Relaxed crystal structures

CuNb2O6 (P21/c), relaxed in r2SCAN+U:
{"group": "P2_1/n", "cell": {"a": 4.752, "b": 4.768, "c": 9.156, "beta": 91.34}, "sites": [["Cu", "2a", 0, 0, 0], ["Nb", "4e", -0.0043, 0.0621, 0.3327], ["O", "4e", 0.3136, 0.3072, 0.0014], ["O", "4e", 0.3071, 0.3234, 0.3319], ["O", "4e", 0.709, 0.7322, 0.3184]]}

CuTa2O6 (C2/m), relaxed in r2SCAN+U:
{"group": "C2/m", "cell": {"a": 5.416, "b": 8.691, "c": 4.547, "beta": 97.77}, "sites": [["Cu", "2a", 0, 0, 0], ["Ta", "4h", 0, 0.3316, 0.5], ["O", "4i", 0.606, 0, 0.2668], ["O", "8j", 0.1578, 0.1701, 0.2668]]}
